Relaxed point defects in Ba5Nb2O10 (Cmc21)

Each is one defect in a periodic cell, named by the atoms that it adds and removes. Nearby atoms may have rearranged, and its site needn't be the most stable one. Unless it was free, the lattice is the bulk crystal's, which may come from another functional.

One O vacancy (Ba30Nb12O59, charge +2), loosely relaxed in r2SCAN:
101
Lattice="-9.0668 -5.3011 0 9.0668 -5.3011 0 0 0 18.1957" pbc="T T T"
Ba 0.015 -0.03 0.042
O -6.181 -5.373 0.111
O -0.157 -5.339 0.146
O 5.93 -5.318 0.143
O 4.631 -2.745 0.247
O -1.521 -8.265 0.392
O 1.584 -8.141 0.358
O -4.544 -3.012 0.379
O 1.526 -3.039 0.391
O -1.402 -2.766 0.433
Ba -6.074 -6.908 2.103
Ba 0.089 -6.897 2.107
Ba 5.948 -6.93 2.078
O 2.937 -6.073 2.432
O -3.21 -5.997 2.465
O 0.356 -0.723 2.463
Ba 3.003 -8.707 2.807
Ba -3.053 -8.566 2.775
Ba 0.021 -3.313 2.815
O 6.144 -5.473 4.414
O -6.002 -5.5 4.515
O 0.051 -5.462 4.531
O -1.706 -2.815 4.613
O 1.334 -8.092 4.66
O -1.471 -7.946 4.678
O 4.324 -2.865 4.676
O -4.488 -2.639 4.69
O 1.533 -2.717 4.772
Ba 0.037 -10.575 4.867
Ba -3.048 -5.257 4.913
Ba 2.999 -5.32 4.881
Nb 6.059 -7.013 5.519
Nb -0.015 -7.058 5.569
Nb 3.011 -1.78 5.569
Ba -3.052 -8.77 6.945
Ba 3.047 -8.796 6.913
O -4.638 -6.399 6.922
Ba -0.046 -3.557 6.896
O -1.557 -1.109 6.895
O 1.401 -6.419 6.996
O -1.306 -6.231 7.014
O -7.361 -6.148 6.981
O 4.805 -6.148 6.951
O -0.125 -8.606 7.141
O -3.111 -3.271 7.163
O 2.852 -3.243 7.243
Nb -0.02 -7.077 8.524
Nb 6.089 -7.031 8.474
Nb -6.038 -6.93 8.503
Ba -0.026 -10.586 8.822
Ba 3.009 -5.293 9.009
Ba -2.999 -5.29 9.094
O -5.776 -5.111 9.113
O 6.344 -5.222 9.178
O 0.159 -5.305 9.301
O -4.608 -7.704 9.499
O -1.561 -2.498 9.516
O 1.335 -7.935 9.59
O -1.467 -7.656 9.646
O 4.592 -7.451 9.574
O 1.567 -1.952 9.72
Ba 5.851 -3.758 11.134
Ba -5.851 -3.642 11.154
Ba 0.279 -3.621 11.16
O 2.889 -4.487 11.496
O -3.402 -4.654 11.578
Ba 0.001 -7.062 11.934
Ba -2.944 -2.086 11.941
Ba -5.894 -7.14 11.975
O -1.443 -8.503 13.408
O 5.724 -5.225 13.536
O -6.391 -5.051 13.494
O -0.239 -5.085 13.526
O -4.201 -7.733 13.731
O 1.667 -7.683 13.727
O -4.572 -2.748 13.79
O 1.497 -2.7 13.785
O -1.277 -2.386 13.787
Ba 3.026 -5.29 13.98
Ba -3.075 -5.284 14.086
Ba 0.061 -0.109 14.262
Nb 2.951 -8.812 14.614
Nb 6.103 -3.657 14.557
Nb 0.003 -3.562 14.652
O 1.558 -9.49 16.034
O -4.837 -4.486 16.004
O 1.252 -4.463 16.028
O 7.339 -4.513 15.991
O 4.668 -4.224 15.986
O -1.427 -4.142 16.047
O -2.733 -7.372 16.094
Ba -3.067 -1.8 16.092
O 3.116 -7.325 16.207
Ba 0.053 -7.105 16.197
Ba 3.052 -1.873 16.164
O 0.173 -1.993 16.25
Nb 6.074 -3.565 17.512
Nb -6.044 -3.607 17.55
Nb -0.014 -3.555 17.59
Ba -3.024 -5.364 18.193
Ba 3.035 -5.336 18.156

One O vacancy (Ba30Nb12O59, charge +1, atomic moments summing to 0.3 μB), loosely relaxed in r2SCAN:
101
Lattice="-9.0668 -5.3011 0 9.0668 -5.3011 0 0 0 18.1957" pbc="T T T"
Ba 0.006 -0.03 0.015
O -6.129 -5.367 0.109
O -0.033 -5.354 0.139
O 5.996 -5.328 0.166
O 4.61 -2.814 0.319
O -1.52 -8.219 0.363
O 1.567 -8.177 0.382
O -4.563 -2.962 0.408
O 1.501 -2.956 0.398
O -1.447 -2.874 0.393
Ba -6.034 -6.917 2.075
Ba -0.004 -6.903 2.106
Ba 6.034 -6.932 2.092
O -3 -6.044 2.453
O 2.987 -6.023 2.457
O 0.014 -0.745 2.459
Ba -3.014 -8.637 2.779
Ba 2.996 -8.624 2.805
Ba 0.005 -3.339 2.801
O -6.069 -5.485 4.447
O -0.023 -5.472 4.528
O 6.039 -5.484 4.454
O -1.702 -2.797 4.617
O 4.331 -2.778 4.579
O 1.341 -8.059 4.677
O -1.459 -8.023 4.722
O -4.487 -2.714 4.705
O 1.53 -2.72 4.739
Ba -0.002 -10.578 4.884
Ba -3.032 -5.275 4.899
Ba 3.005 -5.293 4.914
Nb 6.034 -7.05 5.529
Nb 3.001 -1.758 5.521
Nb -0.032 -7.054 5.582
Ba -3.071 -8.791 6.948
Ba 3.02 -8.805 6.948
O -4.689 -6.307 6.895
O -7.393 -6.22 6.948
O -1.628 -1.04 6.897
O -1.361 -6.294 7.02
O 1.351 -6.341 6.992
O 4.719 -6.226 6.954
Ba -0.025 -3.529 6.954
O 2.999 -3.281 7.129
O -0.038 -8.617 7.178
O -3.076 -3.283 7.156
Nb -6.041 -6.995 8.449
Nb -0.004 -7.078 8.531
Nb 6.023 -7.011 8.467
Ba -0.015 -0.044 8.885
Ba -3.004 -5.285 9.077
Ba 2.981 -5.268 9.052
O -5.996 -5.21 9.211
O 6.176 -5.203 9.172
O 0.023 -5.281 9.297
O -4.568 -7.66 9.468
O -1.563 -2.398 9.469
O 1.555 -2.343 9.481
O 1.429 -7.757 9.607
O -1.428 -7.731 9.638
O 4.563 -7.553 9.552
Ba -5.887 -3.668 11.193
Ba 5.871 -3.7 11.161
Ba 0.024 -3.589 11.154
O 3.049 -4.53 11.539
O -3.082 -4.564 11.561
Ba 0.024 -7.083 11.921
Ba -2.97 -1.967 11.914
Ba 3.022 -1.919 11.898
O -0.06 -5.1 13.527
O -1.466 -8.152 13.646
O 5.926 -5.157 13.558
O -6.093 -5.123 13.567
O -4.294 -7.783 13.693
O 1.699 -7.832 13.656
O 4.502 -7.937 13.804
O 1.465 -2.609 13.8
O -1.343 -2.486 13.802
Ba -3.046 -5.296 14.039
Ba 3.056 -5.316 14.005
Ba 0.033 -0.077 14.214
Nb 0.021 -3.558 14.644
Nb 6.078 -3.565 14.597
Nb -6.045 -3.546 14.63
O 1.627 -9.556 16.019
O 1.332 -4.376 16.037
O 7.372 -4.425 16.033
O -1.359 -4.267 16.038
O 4.689 -4.261 16.014
Ba 0.025 -7.119 16.134
O -4.727 -4.382 16.052
Ba -3.032 -1.82 16.095
Ba 3.063 -1.84 16.109
O -2.877 -7.327 16.153
O 3.055 -7.313 16.214
O 0.082 -1.99 16.24
Nb 6.065 -3.576 17.542
Nb -6.037 -3.581 17.566
Nb 0.007 -3.569 17.573
Ba -3.005 -5.352 18.168
Ba 3.029 -5.327 18.175

One Ba vacancy (Ba29Nb12O60, charge -2), loosely relaxed in r2SCAN:
101
Lattice="-9.0668 -5.3011 0 9.0668 -5.3011 0 0 0 18.1957" pbc="T T T"
Ba -0.038 -10.566 0.006
O -6.103 -5.445 0.027
Ba -3.008 -5.397 0.002
Ba 2.868 -5.442 0.009
O -0.143 -5.354 0.051
O 5.968 -5.432 0.068
O 1.599 -8.136 0.233
O -1.562 -8.312 0.258
O -4.551 -3.081 0.349
O 1.447 -3.077 0.422
O -1.448 -2.807 0.456
O 4.653 -2.85 0.579
Ba 5.794 -6.967 2.095
Ba 2.738 -1.661 2.108
O 3.304 -6.047 2.418
O -8.385 -5.336 2.417
O -2.563 -5.658 2.543
Ba 2.573 -8.617 2.734
Ba -2.609 -8.271 2.744
Ba -0.286 -4.257 2.662
O 6.26 -5.505 4.38
O -5.853 -5.508 4.468
O 1.639 -2.688 4.504
O -1.583 -2.849 4.587
O 4.508 -2.788 4.635
O -4.417 -2.665 4.606
O 0.339 -5.495 4.742
Ba 3.139 -5.303 4.839
O -1.376 -8.041 4.905
Ba -9.011 -5.326 4.863
O 1.465 -8.226 4.964
Ba -3.091 -5.238 5.005
Nb -2.937 -1.772 5.445
Nb 3.052 -1.818 5.459
Nb 0.091 -7.11 5.671
O -7.31 -6.26 6.872
O 4.834 -6.194 6.859
Ba 0.058 -3.549 6.912
O -1.556 -1.118 6.91
Ba -2.992 -8.809 6.97
O -4.608 -6.379 6.966
O -1.224 -6.204 7.042
Ba -5.977 -3.505 7.003
O 1.487 -6.471 7.135
O -3.067 -3.325 7.085
O 2.97 -3.328 7.069
O -0.086 -8.634 7.317
Nb -6.003 -7.035 8.414
Nb 6.094 -7.027 8.4
Nb 0.044 -7.062 8.594
Ba -2.974 -5.281 9.048
Ba 3.046 -5.259 9.062
Ba 0.03 -0.029 9.114
O -5.974 -5.273 9.226
O 6.164 -5.249 9.176
O 0.177 -5.245 9.277
O 4.555 -7.586 9.405
O -4.603 -7.81 9.462
O -1.576 -2.489 9.467
O 1.557 -2.336 9.455
O -1.5 -7.518 9.647
O 1.387 -7.837 9.705
Ba -5.808 -3.688 11.18
Ba 0.1 -3.677 11.171
Ba 6.095 -3.713 11.192
O -3.242 -4.539 11.514
O -0.566 -10.104 11.575
O 2.833 -4.578 11.552
Ba 3.034 -1.985 11.875
Ba -2.903 -1.885 11.886
Ba 0.008 -7.306 11.976
O -6.215 -5.111 13.462
O -0.177 -5.1 13.489
O 4.34 -7.901 13.622
O 5.801 -5.123 13.593
O -1.744 -7.872 13.717
O 1.299 -2.578 13.675
O -4.521 -7.8 13.827
O 1.545 -7.814 13.845
O -1.475 -2.508 13.834
Ba 2.981 -5.367 14.018
Ba -3.045 -5.335 13.985
Ba -0.055 -0.073 14.038
Nb -6.089 -3.571 14.587
Nb -0.05 -3.578 14.628
Nb 5.963 -3.547 14.663
O -4.745 -4.418 15.908
O 1.615 -9.63 15.992
O 1.268 -4.369 15.964
O 7.302 -4.383 15.962
O -1.458 -4.243 16.035
O 4.558 -4.264 16.092
Ba -3.087 -1.832 16.072
Ba 2.952 -1.834 16.051
O 3.13 -7.357 16.168
O -3.063 -7.339 16.247
O 0.048 -2.006 16.229
Ba -0.076 -7.218 16.265
Nb -6.047 -3.653 17.511
Nb -0.078 -3.56 17.572
Nb 5.926 -3.623 17.603

One Nb vacancy (Ba30Nb11O60, charge -5), loosely relaxed in r2SCAN:
101
Lattice="-9.0668 -5.3011 0 9.0668 -5.3011 0 0 0 18.1957" pbc="T T T"
O -6.031 -5.468 0.006
O -0.009 -5.543 0.044
Ba -3.081 -5.492 0.071
O 6.203 -5.479 0.068
O -4.532 -3.021 0.138
Ba 0.041 -0.031 0.052
O 4.47 -3.064 0.242
O -1.657 -8.256 0.433
O 1.628 -8.237 0.363
O 1.369 -3.034 0.514
O -1.544 -3.103 0.615
Ba 5.623 -7.045 2.043
Ba 3.017 -1.861 2.186
O -3.663 -6.11 2.408
O -8.19 -5.572 2.432
O 3.681 -5.526 2.353
Ba -0.038 -7.221 2.484
Ba -6.013 -3.879 2.755
Ba 5.796 -3.646 2.836
Ba -0.232 -2.83 3.056
O 0.072 -5.139 3.649
O 6.748 -5.93 4.131
O -1.648 -8.154 4.441
O 1.681 -8.055 4.351
O -4.294 -2.695 4.471
O -5.831 -5.583 4.653
Ba 2.455 -5.484 4.736
Ba -2.607 -5.624 4.819
O 4.273 -3.065 4.802
O 1.513 -2.658 4.891
Ba 0.094 -10.119 4.981
O -1.62 -3.193 5.147
Nb -2.921 -1.843 5.488
Nb 3.072 -1.853 5.673
O 4.858 -6.168 6.745
Ba 3.015 -8.7 6.757
Ba -2.89 -8.753 6.884
O -4.524 -6.554 7.032
O -1.577 -1.043 6.963
O -7.248 -6.085 7.063
O -1.296 -5.978 7.115
O -0.04 -8.661 7.22
O 1.604 -6.259 7.154
Ba 0.028 -3.413 7.176
O -3.292 -3.227 7.282
O 2.829 -3.224 7.391
Nb 0.058 -6.942 8.108
Nb 6.05 -6.932 8.431
Nb -6.015 -6.886 8.575
Ba -0.018 -10.429 9.081
Ba -2.914 -5.295 9.093
Ba 2.968 -5.26 9.147
O 6.043 -5.084 9.085
O -5.736 -5.045 9.12
O 0.142 -5.217 9.372
O -1.454 -7.573 9.452
O -1.558 -2.289 9.486
O 1.403 -7.727 9.551
O 4.628 -7.375 9.69
O 1.553 -1.996 9.72
O -4.652 -7.571 9.76
Ba -6.048 -3.55 11.036
Ba -2.842 -8.926 11.079
Ba 0.024 -3.645 11.203
O -0.366 -9.873 11.579
O -2.661 -4.52 11.624
Ba -0.012 -7.079 11.663
O 2.559 -4.579 11.665
Ba -2.887 -1.93 11.886
Ba 2.99 -2.015 11.98
O -6.13 -5.049 13.371
O 5.963 -5.068 13.477
O 4.324 -7.795 13.602
O 1.505 -7.864 13.732
O -1.703 -7.797 13.71
O -0.034 -5.049 13.67
O -4.514 -7.814 13.896
O 1.321 -2.408 13.922
Ba -0.043 -10.57 13.968
Ba 2.939 -5.358 14.036
Ba -2.971 -5.331 14.002
O -1.48 -2.479 13.965
Nb 2.983 -8.831 14.51
Nb 6.019 -3.542 14.604
Nb -0.032 -3.492 14.765
O -4.733 -4.349 15.844
O -1.653 -9.581 15.966
O 4.71 -4.463 15.997
O -7.43 -4.38 15.967
O 2.96 -7.349 16.135
Ba -0.059 -7.14 16.052
O -1.4 -4.373 16.109
O 1.355 -4.278 16.083
Ba -3.079 -1.865 16.117
Ba 2.999 -1.923 16.147
O -3.055 -7.362 16.241
O -0.118 -2.064 16.434
Nb -6.093 -3.682 17.458
Nb 6.027 -3.682 17.553
Nb -0.111 -3.707 17.73
Ba 2.873 -5.395 18.173

One Nb vacancy (Ba30Nb11O60, charge -4, atomic moments summing to 0.9 μB), loosely relaxed in r2SCAN:
101
Lattice="-9.0668 -5.3011 0 9.0668 -5.3011 0 0 0 18.1957" pbc="T T T"
Ba -3.106 -5.466 0.049
O -0.004 -5.532 0.048
O -6.039 -5.446 0.039
O 6.198 -5.467 0.083
Ba 0.048 -0.041 0.06
O -4.547 -3.017 0.182
O 4.503 -3.031 0.257
O -1.645 -8.259 0.449
O 1.635 -8.221 0.407
O 1.375 -3.028 0.505
O -1.541 -3.087 0.61
Ba 5.628 -7.036 2.053
Ba 3.033 -1.883 2.181
Ba -0.045 -7.133 2.355
O -3.652 -6.049 2.423
O 3.753 -5.365 2.374
O -8.153 -5.597 2.453
Ba -6.054 -3.905 2.754
Ba 5.824 -3.645 2.826
Ba -0.226 -2.866 3.029
O 0.157 -5.127 3.684
O 6.696 -5.846 4.175
O 1.531 -8.05 4.329
O -1.48 -8.129 4.373
O 4.638 -7.877 4.496
O -5.834 -5.53 4.694
Ba -2.666 -5.593 4.847
Ba 2.514 -5.448 4.76
O 4.381 -2.975 4.812
O 1.565 -2.644 4.861
Ba 0.126 -10.25 4.997
O -1.704 -3.168 5.062
Nb -2.981 -1.804 5.494
Nb 3.104 -1.829 5.682
O 4.836 -6.147 6.79
Ba 3.001 -8.722 6.869
O -1.589 -1.055 6.945
Ba -2.905 -8.754 6.996
O -4.523 -6.522 7.053
O 1.586 -6.267 7.119
O -7.254 -6.111 7.064
O -1.324 -6.005 7.08
Ba 0.013 -3.45 7.12
O -0.052 -8.684 7.185
O -3.295 -3.237 7.244
O 2.865 -3.238 7.363
Nb 0.043 -6.96 8.079
Nb 6.049 -6.959 8.435
Nb -6.025 -6.92 8.586
Ba -0.016 -10.444 9.078
Ba -2.921 -5.306 9.096
Ba 2.957 -5.285 9.136
O 6.056 -5.121 9.118
O -5.765 -5.082 9.159
O 0.123 -5.238 9.335
O -1.467 -7.604 9.416
O 1.405 -7.749 9.498
O -1.557 -2.324 9.469
O -4.645 -7.623 9.737
O 4.612 -7.433 9.652
O 1.542 -2.047 9.71
Ba -2.832 -8.935 11.102
Ba -6.077 -3.562 11.058
Ba 0.008 -3.678 11.193
O -0.315 -9.846 11.567
O 2.553 -4.61 11.649
O -2.68 -4.546 11.618
Ba -0.009 -7.094 11.65
Ba -2.908 -1.96 11.887
Ba 2.993 -2.036 11.981
O -6.121 -5.067 13.398
O 5.973 -5.08 13.488
O 4.33 -7.809 13.626
O 1.514 -7.874 13.734
O -1.703 -7.81 13.696
O -0.038 -5.065 13.67
O -4.514 -7.829 13.896
O -1.476 -2.489 13.95
O 1.322 -2.425 13.908
Ba -0.038 -10.577 13.967
Ba 2.939 -5.36 14.035
Ba -2.981 -5.337 14.009
Nb 2.986 -8.842 14.526
Nb 6.023 -3.546 14.606
Nb -0.034 -3.501 14.752
O -4.735 -4.349 15.877
O -1.653 -9.589 15.973
Ba -0.061 -7.115 16.027
O 4.711 -4.454 16.013
O -7.433 -4.375 15.99
O -1.401 -4.37 16.111
O 1.353 -4.277 16.082
Ba -3.07 -1.865 16.109
Ba 2.99 -1.901 16.14
O -3.035 -7.356 16.241
O 2.958 -7.346 16.152
O -0.115 -2.063 16.422
Nb -6.102 -3.662 17.474
Nb 6.045 -3.671 17.552
Nb -0.108 -3.697 17.716
Ba 2.915 -5.359 18.163

One interstitial O atom (Ba30Nb12O61, charge -2), loosely relaxed in r2SCAN:
103
Lattice="-9.0668 -5.3011 0 9.0668 -5.3011 0 0 0 18.1957" pbc="T T T"
O -6.034 -5.364 0.017
O 1.401 -2.641 0.135
O 0.117 -5.313 0.194
O 6.033 -5.341 0.185
Ba 3.037 -5.234 0.348
O -4.471 -3.025 0.3
O -1.49 -2.942 0.313
O 4.6 -2.81 0.309
O -1.55 -8.213 0.428
O 1.601 -8.217 0.465
Ba -0.058 -6.991 2.089
Ba 6.107 -7.009 2.11
Ba -6.116 -6.905 2.1
O 3.669 -6.526 2.471
O -3.191 -6.037 2.471
O 2.491 -3.967 2.496
O 0.159 -0.645 2.45
Ba -3.208 -8.673 2.807
Ba -5.962 -3.554 2.795
Ba 0.089 -3.33 2.767
O -0.044 -5.509 4.414
O 1.341 -8.058 4.541
O 6.028 -5.515 4.475
O -6.045 -5.48 4.606
Ba 3.003 -5.285 4.596
O -1.468 -8.039 4.668
O -1.657 -2.786 4.699
O -4.441 -2.87 4.822
O 4.373 -2.783 4.797
Ba -3.049 -5.308 4.939
O 1.418 -2.577 4.917
Ba 0.002 -0.006 4.917
Nb -0.007 -7.067 5.497
Nb 6.014 -7.078 5.554
Nb 2.979 -1.775 5.63
O 1.345 -6.332 6.879
O -1.345 -6.25 6.933
O -1.657 -1.018 6.945
Ba -3.06 -8.791 6.967
Ba 3 -8.804 6.976
O -4.668 -6.317 7.017
O 4.707 -6.28 6.977
Ba -0.045 -3.498 6.972
O -0.041 -8.595 7.121
O -7.353 -6.143 7.095
O -3.008 -3.309 7.22
O 2.924 -3.254 7.254
Nb -0.012 -7.011 8.436
Nb -6.055 -6.97 8.543
Nb 6.049 -7.012 8.482
Ba -0.032 -10.556 9.086
Ba -3.048 -5.284 9.096
Ba 3.02 -5.273 9.055
O 0.074 -5.216 9.196
O 6.097 -5.19 9.195
O -5.916 -5.179 9.298
O 1.455 -7.698 9.466
O -1.473 -7.618 9.509
O 4.574 -7.593 9.55
O -4.576 -7.679 9.555
O -1.554 -2.345 9.553
O 1.551 -2.239 9.652
Ba 0.007 -3.67 11.179
Ba 6.071 -3.697 11.193
Ba -6.016 -3.623 11.205
O -0.149 -9.836 11.559
O -3.141 -4.558 11.558
O 3.08 -4.608 11.562
Ba 0.014 -7.258 11.885
Ba 3.081 -1.957 11.918
Ba -3.04 -1.93 11.902
O -6.116 -5.094 13.506
O -0.034 -5.118 13.515
O 6.052 -5.106 13.57
O 4.375 -7.815 13.749
O -1.466 -2.606 13.729
O 1.344 -2.538 13.676
O -4.412 -7.83 13.81
O -1.609 -7.849 13.754
O 1.605 -7.809 13.778
Ba -3.013 -5.32 14.009
Ba 3.038 -5.334 14.042
Ba -0.023 -0.026 14.008
Nb -6.064 -3.559 14.63
Nb -0.021 -3.537 14.597
Nb -3.001 -8.834 14.652
O 1.641 -9.585 16.014
O -1.337 -4.395 16.018
O -4.695 -4.328 15.956
O 1.346 -4.29 15.97
O 4.71 -4.303 16.043
O 7.408 -4.337 16.046
Ba 0.03 -7.084 16.074
O -0.127 -2.006 16.115
Ba 3.025 -1.863 16.131
Ba -3.056 -1.815 16.121
O -2.941 -7.304 16.222
O 3.025 -7.305 16.238
Nb -0.007 -3.582 17.514
Nb 6.062 -3.588 17.571
Nb -6.028 -3.541 17.562
Ba -3.07 -5.376 18.17
Ba 0.047 -0.057 18.152

One interstitial O atom (Ba30Nb12O61, charge -1, atomic moments summing to 0.9 μB), loosely relaxed in r2SCAN:
103
Lattice="-9.0668 -5.3011 0 9.0668 -5.3011 0 0 0 18.1957" pbc="T T T"
O -6.019 -5.376 0.025
Ba 3.017 -5.202 0.102
O 0.117 -5.334 0.195
O 5.961 -5.342 0.179
O 4.618 -2.767 0.233
O 1.435 -2.741 0.205
O -1.534 -8.269 0.429
O 1.537 -8.292 0.436
O -4.565 -2.97 0.425
O -1.479 -2.951 0.431
Ba -0.006 -7.008 2.103
Ba 6.063 -7.001 2.099
Ba -6.042 -6.925 2.059
O 3.01 -6.361 2.461
O -3.192 -6.028 2.455
O 2.967 -4.091 2.511
O 0.157 -0.735 2.45
Ba 3.007 -8.806 2.826
Ba -3.23 -8.659 2.792
Ba 0.199 -3.365 2.787
O -0.019 -5.52 4.435
O 6.009 -5.523 4.424
O -6.041 -5.504 4.523
O -1.666 -2.774 4.588
O 1.335 -8.126 4.663
O -1.465 -8.044 4.659
O -4.459 -2.798 4.715
Ba -3.041 -5.299 4.904
Ba 3.011 -5.256 4.856
O 1.504 -2.669 4.89
O 4.439 -2.746 4.856
Ba -0.009 -0.013 4.902
Nb -0.032 -7.082 5.524
Nb -3.029 -1.783 5.519
Nb -6.059 -7.049 5.62
O -1.362 -6.263 6.938
O 1.344 -6.32 6.913
O 4.707 -6.265 6.941
O -1.652 -1.026 6.904
Ba -3.037 -8.755 6.995
Ba 3.013 -8.797 6.986
O -4.689 -6.271 7.015
O -7.364 -6.173 7.047
Ba -0.048 -3.495 6.976
O -0.063 -8.593 7.155
O -3.027 -3.294 7.155
O 2.962 -3.266 7.251
Nb -6.056 -6.983 8.536
Nb -0.004 -7.004 8.458
Nb 6.04 -7.004 8.456
Ba -0.014 -10.564 9.081
Ba -3.043 -5.26 9.086
Ba 3.018 -5.27 9.072
O 0.056 -5.198 9.19
O 6.095 -5.2 9.19
O -5.972 -5.184 9.285
O 1.459 -7.676 9.493
O -1.469 -7.597 9.536
O 4.576 -7.618 9.518
O -1.562 -2.361 9.509
O -4.58 -7.655 9.564
O 1.541 -2.266 9.616
Ba 0 -3.676 11.177
Ba 6.079 -3.682 11.179
Ba -6.024 -3.641 11.198
O -0.066 -9.846 11.556
O 3 -4.591 11.563
O -3.079 -4.538 11.566
Ba 0.028 -7.258 11.901
Ba 3.05 -1.957 11.918
Ba -3.03 -1.946 11.9
O -6.063 -5.087 13.523
O -0.038 -5.106 13.537
O 6.049 -5.102 13.541
O -1.599 -7.867 13.75
O 1.347 -2.517 13.717
O -4.407 -7.818 13.786
O 1.616 -7.81 13.804
O 4.388 -7.798 13.76
O -1.464 -2.589 13.772
Ba -3.004 -5.318 14.013
Ba 3.027 -5.335 14.026
Ba -0.011 -0.016 14.005
Nb -3.014 -8.836 14.628
Nb -6.045 -3.553 14.639
Nb -0.008 -3.532 14.624
O 1.662 -9.602 16.013
O 7.39 -4.371 16.037
O -4.673 -4.279 15.996
O 1.349 -4.301 15.991
O 4.7 -4.3 16.017
Ba 0.021 -7.084 16.066
O -1.341 -4.377 16.055
Ba 3.012 -1.855 16.12
Ba -3.041 -1.803 16.077
O -2.903 -7.309 16.198
O -0.098 -2.007 16.176
O 3.018 -7.29 16.277
Nb -0.041 -3.586 17.547
Nb 6.084 -3.584 17.553
Nb -6.053 -3.543 17.578
Ba -3.082 -5.357 18.165
Ba 0.045 -0.072 18.166

One interstitial Ba atom (Ba31Nb12O60, charge +2), loosely relaxed in r2SCAN:
103
Lattice="-9.0668 -5.3011 0 9.0668 -5.3011 0 0 0 18.1957" pbc="T T T"
O -1.691 -8.079 0.217
O 1.593 -8.107 0.26
O 6.133 -5.395 0.314
O 0.225 -5.159 0.373
O -1.64 -2.874 0.444
O 4.408 -3.177 0.482
O -4.77 -3.743 0.834
O 1.129 -2.506 0.833
Ba -5.441 -6.516 1.904
Ba 5.298 -7.135 2.1
Ba -0.327 -7.029 2.099
O -2.901 -6.308 2.408
O 3.013 -6.156 2.47
O -0.006 -9.852 2.599
Ba -0.573 -1.674 2.725
Ba 1.626 -4.152 2.778
Ba 2.424 -8.775 2.945
Ba 6.113 -3.628 2.86
O 3.813 -3.112 4.164
O 6.438 -5.782 4.326
O -5.741 -5.561 4.407
O 0.231 -5.519 4.501
O 1.208 -2.2 4.615
O -1.647 -3.089 4.673
O -4.49 -2.652 4.73
O -1.497 -7.89 4.84
Ba -3.011 -5.372 4.86
O 1.449 -8.062 5.113
Ba 3.164 -5.627 5.288
Ba 0.004 -10.347 5.353
Nb 2.948 -1.869 5.39
Nb -2.884 -1.963 5.547
Nb -0.038 -6.974 5.682
O -4.605 -6.602 6.762
O 2.82 -3.355 6.908
O 4.897 -6.198 7.011
O -7.208 -6.116 6.972
O -1.544 -1.187 6.954
O -1.234 -6.132 7.073
Ba -5.919 -3.592 7.132
Ba 0.025 -3.54 7.068
O 1.385 -6.315 7.158
O -3.096 -3.373 7.156
Ba -2.928 -8.776 7.258
O -0.156 -8.615 7.293
Nb -5.988 -7.069 8.371
Nb -2.954 -1.763 8.506
Nb 0.095 -7.086 8.62
Ba -2.91 -5.289 9.163
Ba 3.063 -5.248 9.16
Ba 0.053 -0.039 9.208
O -5.771 -5.396 9.311
O 6.287 -5.331 9.337
O 4.518 -2.661 9.297
O 1.625 -2.456 9.413
O 4.624 -7.668 9.544
O 0.157 -5.373 9.524
O -1.496 -2.557 9.468
O 1.502 -7.917 9.585
O -1.484 -7.648 9.582
Ba -5.882 -3.719 11.249
Ba 6.081 -3.708 11.246
Ba 0.054 -3.682 11.3
O -0.092 -9.953 11.623
O -2.891 -4.57 11.611
O 3.141 -4.541 11.581
Ba -2.887 -1.957 11.937
Ba 3.069 -1.982 11.859
Ba 0.042 -7.301 11.956
O -5.94 -5.145 13.618
O 6.114 -5.147 13.627
O -4.362 -7.926 13.697
O 1.815 -7.792 13.693
O 0.133 -5.178 13.733
O 4.567 -7.915 13.802
O 1.431 -2.582 13.789
O -1.542 -7.847 13.873
O -1.342 -2.639 13.885
Ba -2.958 -5.301 14.037
Ba 3.108 -5.329 13.967
Ba 0.026 -0.076 14.037
Nb -2.972 -8.837 14.669
Nb -5.967 -3.539 14.659
Nb 0.087 -3.59 14.776
O 1.609 -9.469 15.926
Ba 3.063 -1.8 15.918
Ba -2.927 -1.755 15.995
Ba 0.015 -7.155 16.061
O 4.722 -4.466 16.065
O -4.68 -4.438 16.133
O 7.388 -4.343 16.081
O -3.204 -7.382 16.229
O -1.237 -4.381 16.179
O 1.454 -4.127 16.231
O 3.272 -7.403 16.31
O -0.027 -1.965 16.338
Nb -6.051 -3.76 17.59
Nb 5.903 -3.69 17.602
Nb -0.027 -3.384 17.774
Ba 2.901 -5.462 17.946
Ba -0.052 -10.393 18.047
O -6.521 -5.555 18.013
Ba -2.808 -5.374 18.065
